Relaxed surfaces of KCs3Te2O6 (P321)

Miller indices refer to the conventional cell with roughly a = 6.6 Å, c = 7.7 Å. A slab's termination, or an adsorbate's site, needn't be the most stable one. Unless it was free, the lattice is the bulk crystal's, which may come from another functional.

A (0001) slab (12 Cs, 4 K, 24 O and 8 Te atoms), relaxed in r2SCAN+rVV10:
48
Lattice="6.5307 0 0 0 11.3114 0 0 0 31.6384" pbc="T T F"
K 6.464 10.898 8.218
Te 3.238 8.932 9.14
O 6.1 1.778 9.319
Te 0.029 3.584 9.312
O 2.068 10.33 9.506
O 4.844 9.612 9.81
O 5.251 4.3 10.414
O 1.43 3.601 10.522
O 2.788 7.742 10.48
Cs 3.427 1.57 10.692
Cs 6.395 7.185 11.041
Cs 0.113 11.156 11.772
Cs 3.187 5.305 12.084
Cs 3.301 9.22 13.032
Cs 6.518 3.549 13.243
O 4.733 0.998 13.619
O 1.871 0.973 13.701
O 6.523 9.127 13.84
O 1.439 6.66 14.017
O 5.09 6.654 13.954
O 3.304 3.4 14.378
Te 3.324 1.572 14.697
Te 6.513 7.521 14.782
K 0.024 0.01 15.704
K 3.289 5.646 15.934
Te 0.059 4.084 16.942
Te 3.248 9.447 16.856
O 0.038 2.255 17.26
O 4.704 10.307 17.622
O 1.825 10.313 17.684
O 3.258 7.84 17.799
O 5.136 4.683 17.937
O 1.468 4.657 18.02
Cs 3.253 2.107 18.395
Cs 0.036 7.748 18.606
Cs 6.453 0.351 19.555
Cs 3.378 5.811 19.866
Cs 3.13 9.782 20.597
Cs 0.161 4.086 20.947
O 4.695 2.054 21.117
O 1.986 1.356 21.225
O 6.053 9.225 21.158
O 1.578 7.355 21.828
O 5.333 6.637 22.133
Te 3.294 2.072 22.326
O 2.835 3.878 22.319
Te 6.504 8.035 22.498
K 3.199 6.069 23.42

A (01-11) slab (18 Cs, 6 K, 36 O and 12 Te atoms), relaxed in r2SCAN+rVV10 with the first 26 atoms held:
72
Lattice="10.0426 0 0 4.2469 12.3516 0 0 0 30.0103" pbc="T T F"
Cs 7.145 0.996 12.733
Cs 9.268 7.172 12.733
O 9.895 0.266 13.284
O 12.019 6.442 13.284
Cs 10.021 3.46 13.657
Cs 12.145 9.636 13.657
Te 3.481 5.709 14.091
Te 5.604 11.885 14.091
O 7.653 5.666 14.611
O 9.776 11.842 14.611
O 6.929 2.916 14.894
O 9.053 9.092 14.894
K 4.247 1.993 15.005
K 6.37 8.169 15.005
O 2.699 4.371 15.116
O 4.823 10.546 15.116
O 1.697 0.808 15.399
O 3.82 6.984 15.399
Te 7.136 4.452 15.919
Te 9.26 10.628 15.919
Cs 8.515 0.525 16.353
Cs 10.638 6.701 16.353
O 8.774 4.105 16.726
O 10.897 10.281 16.726
Cs 1.349 2.989 17.277
Cs 3.472 9.165 17.277
Cs 7.039 11.472 8.124
O 7.626 4.393 8.922
O 9.679 10.919 8.907
Cs 5.814 1.815 9.182
Cs 7.803 7.392 9.202
Te 11.224 10.001 9.421
Te 9.252 3.718 9.512
O 2.597 1.018 10.13
O 5.745 9.966 10.07
O 3.57 3.77 10.308
O 4.781 7.22 10.34
O 10.495 8.54 10.319
K 2.221 6.171 10.528
O 8.632 2.302 10.559
K 14.25 12.33 10.641
O 9.676 4.977 10.82
O 11.784 11.055 10.852
Te 2.865 2.411 11.349
Te 5.071 8.758 11.328
Cs 6.231 4.796 11.673
Cs 8.496 10.921 11.817
O 4.429 1.817 12.171
O 6.655 8.285 12.187
O 3.986 1.925 17.835
O 6.229 8.464 17.821
Cs 6.389 11.645 18.188
Cs 4.392 5.423 18.333
Te 5.592 1.478 18.667
Te 7.762 7.834 18.675
O 9.666 1.402 19.146
O 11.86 7.68 19.189
O 11.003 4.94 19.448
K 10.706 10.166 19.397
K 8.362 4.031 19.455
O 5.825 2.996 19.7
O 7.013 6.463 19.67
O 13.365 10.984 19.709
O 4.984 0.205 19.894
O 8.012 9.201 19.927
Te 11.398 6.429 20.497
Te 9.461 0.244 20.587
Cs 2.865 2.811 20.825
Cs 4.78 8.417 20.812
O 1.202 0.001 21.095
O 3.049 5.953 21.092
Cs 7.878 11.176 21.878

A (10-12) slab (12 Cs, 4 K, 24 O and 8 Te atoms), relaxed in r2SCAN+rVV10:
48
Lattice="6.5307 0 0 0 13.6438 0 0 0 28.4401" pbc="T T F"
Te 6.478 7.933 8.29
Cs 3.133 0.87 8.481
O 5.13 9.052 8.897
O 0.033 1.524 9.056
O 6.036 6.383 9.211
O 1.354 8.551 9.335
Cs 3.093 10.878 9.285
K 0.089 4.059 9.816
O 4.976 13.113 10.357
O 1.383 13.075 10.493
Cs 3.471 7.166 10.642
Te 6.449 0.569 10.653
Cs 6.45 10.308 11.34
Te 3.4 3.138 11.553
O 2.02 4.382 11.639
O 4.88 4.216 11.868
O 3.193 10.379 12.125
Cs 0.162 6.545 12.42
K 3.247 13.146 12.676
O 3.216 2.281 13.182
O 4.774 8.402 13.493
O 1.923 8.353 13.765
Te 3.34 9.551 13.783
Cs 0.135 2.613 13.966
Cs 3.4 5.496 14.474
Te 0.075 12.201 14.657
O 5.188 13.4 14.675
O 1.508 13.351 14.947
O 6.481 5.828 15.258
K 6.513 8.607 15.764
Cs 3.427 1.564 16.02
O 6.459 11.374 16.315
O 1.615 3.893 16.572
O 5.286 3.727 16.801
Te 0.135 4.971 16.887
Cs 3.184 11.445 17.1
Cs 0.206 0.944 17.798
Te 3.183 7.54 17.787
O 4.649 8.678 17.947
O 1.71 8.64 18.084
K 3.354 4.051 18.624
O 4.62 13.202 19.105
O 2.771 1.727 19.229
Cs 6.358 10.875 19.155
O 3.298 6.585 19.384
O 1.864 12.701 19.543
Cs 6.399 7.239 19.96
Te 3.213 0.176 20.15

A (11-22) slab (15 Cs, 5 K, 30 O and 10 Te atoms), relaxed in r2SCAN+rVV10 with the first 30 atoms held:
60
Lattice="10.0426 0 0 0 11.3114 0 0 0 30.9958" pbc="T T F"
O 8.346 1.243 12.825
K 5.796 0 12.94
O 3.392 4.413 12.883
Cs 0.774 5.656 12.94
O 8.067 6.546 13.151
O 3.113 10.421 13.209
Cs 1.528 1.885 13.585
Te 6.562 7.541 13.596
O 7.343 9.178 13.996
O 2.39 7.789 14.054
Cs 7.94 3.77 14.776
Te 2.906 9.426 14.765
O 6.222 6.899 15.306
Cs 8.694 0 15.42
K 3.672 5.656 15.42
O 1.269 10.068 15.364
O 5.943 0.89 15.632
O 0.99 4.766 15.69
Te 4.438 1.885 16.076
Cs 9.447 7.541 16.065
O 0.266 2.133 16.535
O 5.22 3.523 16.477
Te 0.783 3.77 17.245
Cs 5.817 9.426 17.256
O 4.099 1.243 17.786
O 9.188 4.413 17.845
K 1.549 0 17.901
Cs 6.57 5.656 17.901
O 3.82 6.546 18.112
O 8.909 10.421 18.171
Te 0.414 7.628 8.956
O 1.003 6.066 9.796
O 1.588 8.828 9.766
Cs 2.121 3.556 9.89
O 8.893 7.928 9.899
Cs 2.937 11.161 10.352
K 7.902 5.607 10.615
O 5.269 4.68 10.755
O 0.406 1.073 10.865
Te 8.778 1.86 11.12
Cs 3.597 7.184 11.152
O 9.336 3.575 11.562
O 4.379 2.036 11.651
Cs 9.884 9.514 12.223
Te 5.003 3.672 12.291
Cs 7.539 1.857 18.643
Te 2.29 7.495 18.616
O 8.278 7.769 18.981
O 3.043 9.14 19.095
Cs 3.736 3.991 19.71
Te 8.578 9.446 19.727
O 6.819 9.952 20.077
O 1.97 6.644 20.233
K 9.395 5.648 20.257
Cs 4.413 0.089 20.492
O 6.429 5.191 21.003
Cs 5.071 7.625 21.048
O 5.778 2.43 21.117
O 8.537 3.286 21.1
Te 6.931 3.644 21.938

A (01-12) slab (12 Cs, 4 K, 24 O and 8 Te atoms), relaxed in r2SCAN+rVV10 with the first 16 atoms held:
48
Lattice="6.5307 0 0 0 13.6438 0 0 0 29.8812" pbc="T T F"
O 4.785 11.572 12.627
O 1.949 11.864 12.825
O 5.214 6.468 13.894
O 1.52 6.761 14.091
O 6.327 0.727 14.515
Te 0 2.562 14.722
Cs 3.265 9.393 14.708
K 3.265 4.689 14.941
Cs 0 11.511 14.941
Te 0 6.816 15.159
Cs 3.265 13.628 15.173
O 6.327 8.651 15.366
O 1.52 2.617 15.79
O 5.214 2.909 15.987
O 1.949 11.157 17.057
O 4.785 11.45 17.254
Te 6.393 6.959 8.388
O 6.005 8.706 8.859
Cs 3.08 3.886 8.982
K 3.29 8.53 8.994
O 4.98 6.105 9.262
O 1.328 6.577 9.487
O 1.717 1.944 10.923
O 4.631 1.948 10.892
O 3.076 9.667 11.356
Cs 6.435 4.446 11.489
Te 3.266 11.521 11.556
K 6.473 0.111 11.84
Cs 3.248 6.689 11.844
Cs 0.005 9.078 11.859
Te 3.187 2.077 12.053
O 3.18 3.925 12.311
O 3.226 5.599 17.748
K 6.518 9.431 17.888
Te 3.231 7.436 18.02
Cs 6.503 0.553 18.05
Cs 3.24 2.636 18.164
Cs 6.481 4.872 18.316
Te 3.254 11.613 18.305
O 3.051 13.451 18.286
O 1.777 7.614 19.176
O 4.694 7.61 19.166
O 5.097 2.927 20.331
O 1.376 2.966 20.323
Cs 3.238 5.169 21
Cs 6.496 7.728 21.309
Te 6.503 3.136 21.52
O 6.479 5.003 21.709

A (10-12) slab (12 Cs, 4 K, 24 O and 8 Te atoms), relaxed in r2SCAN+rVV10:
48
Lattice="6.5307 0 0 0 13.6438 0 0 0 29.62" pbc="T T F"
Cs 6.493 12.281 8.651
Te 6.51 8.219 8.794
O 5.183 9.426 9.281
O 1.434 9.191 9.418
O 0.058 1.443 9.859
O 6.335 6.911 10.115
Cs 3.229 11.295 10.148
K 0.075 4.141 10.228
Cs 3.294 7.397 11.051
O 5.062 13.121 11.304
O 1.31 12.982 11.371
Te 6.507 0.628 11.525
O 2.104 4.53 11.941
Te 3.319 3.113 11.962
Cs 6.521 10.12 12.107
O 4.9 4.049 12.284
O 3.219 10.419 12.833
Cs 0.029 6.328 13.075
K 3.217 13.249 13.356
O 3.006 2.422 13.663
O 1.833 8.278 14.148
O 4.692 8.29 14.053
Te 3.268 9.432 14.405
Cs 0.031 2.7 14.683
Cs 3.296 5.409 14.937
Te 0.002 12.321 15.215
O 5.098 13.475 15.472
O 1.426 13.463 15.567
O 6.271 5.687 15.957
K 6.483 8.504 16.264
Cs 3.295 1.781 16.544
O 6.484 11.334 16.787
O 1.635 4.06 17.336
Cs 3.256 11.633 17.513
O 5.369 3.579 17.679
Te 0.054 4.996 17.657
Te 3.242 7.481 18.095
O 4.576 8.771 18.249
O 1.796 8.632 18.316
Cs 0.028 0.712 18.569
K 3.34 3.968 19.392
O 3.069 1.199 19.505
Cs 6.494 10.458 19.472
O 3.323 6.666 19.761
O 4.699 12.561 20.202
O 1.917 12.327 20.339
Te 3.245 13.534 20.826
Cs 3.228 9.472 20.969

A (01-12) slab (12 Cs, 4 K, 24 O and 8 Te atoms), relaxed in r2SCAN+rVV10 with the first 22 atoms held:
48
Lattice="6.5307 0 0 0 13.6438 0 0 0 27.9605" pbc="T T F"
O 1.52 6.761 11.55
O 6.327 0.727 11.973
Te 0 2.562 12.181
Cs 3.265 9.393 12.167
K 3.265 4.689 12.399
Cs 0 11.511 12.399
Te 0 6.816 12.617
Cs 3.265 13.628 12.631
O 6.327 8.651 12.825
O 1.52 2.617 13.248
O 5.214 2.909 13.445
O 1.949 11.157 14.515
O 4.785 11.45 14.712
O 3.062 5.416 15.136
Cs 0 0.438 15.329
Te 3.265 7.251 15.343
Cs 3.265 2.556 15.562
K 0 9.378 15.562
Cs 0 4.673 15.794
Te 3.265 11.505 15.78
O 3.062 13.34 15.987
O 4.785 7.306 16.411
O 4.627 1.676 8.469
O 1.665 1.76 8.516
Cs 6.374 3.91 8.532
O 3.176 9.43 8.952
Te 3.235 11.296 8.965
Cs 3.239 6.574 9.266
K 6.45 13.574 9.307
Te 3.171 1.995 9.567
Cs 6.516 9.089 9.601
O 3.235 3.858 9.715
O 4.687 11.534 10.11
O 1.82 11.626 10.133
O 5.199 6.526 11.346
O 1.934 7.541 16.615
O 5.085 2.441 17.828
O 1.422 2.533 17.85
O 6.5 10.209 18.245
Cs 3.251 4.977 18.36
Te 6.436 12.072 18.394
K 3.184 0.493 18.653
Cs 6.505 7.492 18.694
Te 6.5 2.771 18.996
O 6.441 4.637 19.009
Cs 3.108 10.156 19.428
O 4.93 12.306 19.444
O 1.362 12.391 19.492

A (01-11) slab (30 Cs, 10 K, 60 O and 20 Te atoms), relaxed in r2SCAN+rVV10 with the first 46 atoms held:
120
Lattice="10.0426 0 0 4.2469 12.3516 0 0 0 39.0971" pbc="T T F"
O 2.699 4.371 15.116
O 4.823 10.546 15.116
O 1.697 0.808 15.399
O 3.82 6.984 15.399
Te 7.136 4.452 15.919
Te 9.26 10.628 15.919
Cs 8.515 0.525 16.353
Cs 10.638 6.701 16.353
O 8.774 4.105 16.726
O 10.897 10.281 16.726
Cs 1.349 2.989 17.277
Cs 3.472 9.165 17.277
O 4.099 2.259 17.828
O 6.223 8.435 17.828
Cs 4.226 5.453 18.201
Cs 6.349 11.629 18.201
Te 5.604 1.526 18.635
Te 7.728 7.702 18.635
O 9.776 1.483 19.154
O 11.9 7.659 19.154
O 11.176 4.909 19.438
O 13.3 11.085 19.438
K 8.494 3.986 19.549
K 10.617 10.161 19.549
O 4.823 0.187 19.659
O 6.946 6.363 19.659
O 5.944 2.801 19.943
O 8.067 8.977 19.943
Te 9.26 0.269 20.462
Te 11.383 6.445 20.462
Cs 2.719 2.518 20.896
Cs 4.843 8.694 20.896
O 2.978 6.097 21.269
O 5.101 12.273 21.269
Cs 5.596 4.982 21.82
Cs 7.719 11.158 21.82
O 8.346 4.252 22.371
O 10.47 10.427 22.371
Cs 6.349 1.27 22.744
Cs 8.473 7.446 22.744
Te 9.851 3.519 23.178
Te 11.974 9.695 23.178
O 3.98 3.476 23.698
O 6.104 9.652 23.698
O 3.257 0.726 23.981
O 5.38 6.902 23.981
Cs 7.017 11.501 8.123
O 7.61 4.399 8.907
O 9.665 10.971 8.907
Cs 5.788 1.847 9.176
Cs 7.793 7.402 9.177
Te 11.209 10.041 9.407
Te 9.238 3.729 9.498
O 2.558 1.054 10.119
O 5.742 9.994 10.079
O 3.567 3.792 10.309
O 4.776 7.244 10.309
O 10.478 8.565 10.277
K 2.217 6.196 10.51
O 8.621 2.338 10.579
K 9.979 0.001 10.671
O 9.676 5.013 10.777
O 11.77 11.07 10.856
Te 2.835 2.441 11.342
Te 5.065 8.768 11.319
Cs 6.224 4.83 11.663
Cs 8.48 10.937 11.818
O 4.383 1.825 12.176
O 6.647 8.281 12.175
Cs 7.09 1.03 12.727
Cs 9.277 7.202 12.695
O 9.841 0.274 13.33
O 12.017 6.46 13.278
Cs 9.986 3.491 13.617
Cs 12.168 9.656 13.659
Te 3.475 5.712 14.091
Te 5.58 11.896 14.093
O 7.659 5.648 14.591
O 9.786 11.846 14.618
O 6.908 2.897 14.924
O 9.055 9.09 14.892
K 4.228 1.977 15.005
K 6.375 8.158 14.993
K 2.683 5.957 24.101
K 4.833 12.148 24.094
O 9.069 2.172 24.195
O 11.196 8.343 24.194
O 10.175 4.802 24.484
O 12.314 10.968 24.493
Te 3.488 2.256 25.007
Te 5.595 8.436 25.004
Cs 6.971 4.554 25.426
Cs 9.115 10.674 25.482
O 5.148 1.911 25.785
O 7.238 8.079 25.802
Cs 7.785 0.807 26.372
Cs 9.849 6.975 26.402
O 0.483 0.104 26.901
O 2.445 5.909 26.932
Cs 10.659 3.287 27.275
Cs 12.898 9.414 27.418
Te 4.061 5.473 27.751
Te 6.247 11.821 27.777
O 8.1 5.389 28.236
O 10.352 11.674 28.29
K 4.954 1.809 28.469
K 6.822 8.02 28.545
O 9.461 8.945 28.544
O 7.617 2.612 28.827
O 4.287 6.99 28.789
O 5.478 10.454 28.762
O 2.239 0.837 29.03
O 3.474 4.19 28.977
Te 9.873 10.427 29.596
Te 7.939 4.237 29.688
Cs 9.054 0.041 29.911
Cs 11.396 6.813 29.934
O 9.734 4.034 30.174
O 11.561 9.932 30.191
Cs 2.11 2.825 30.963
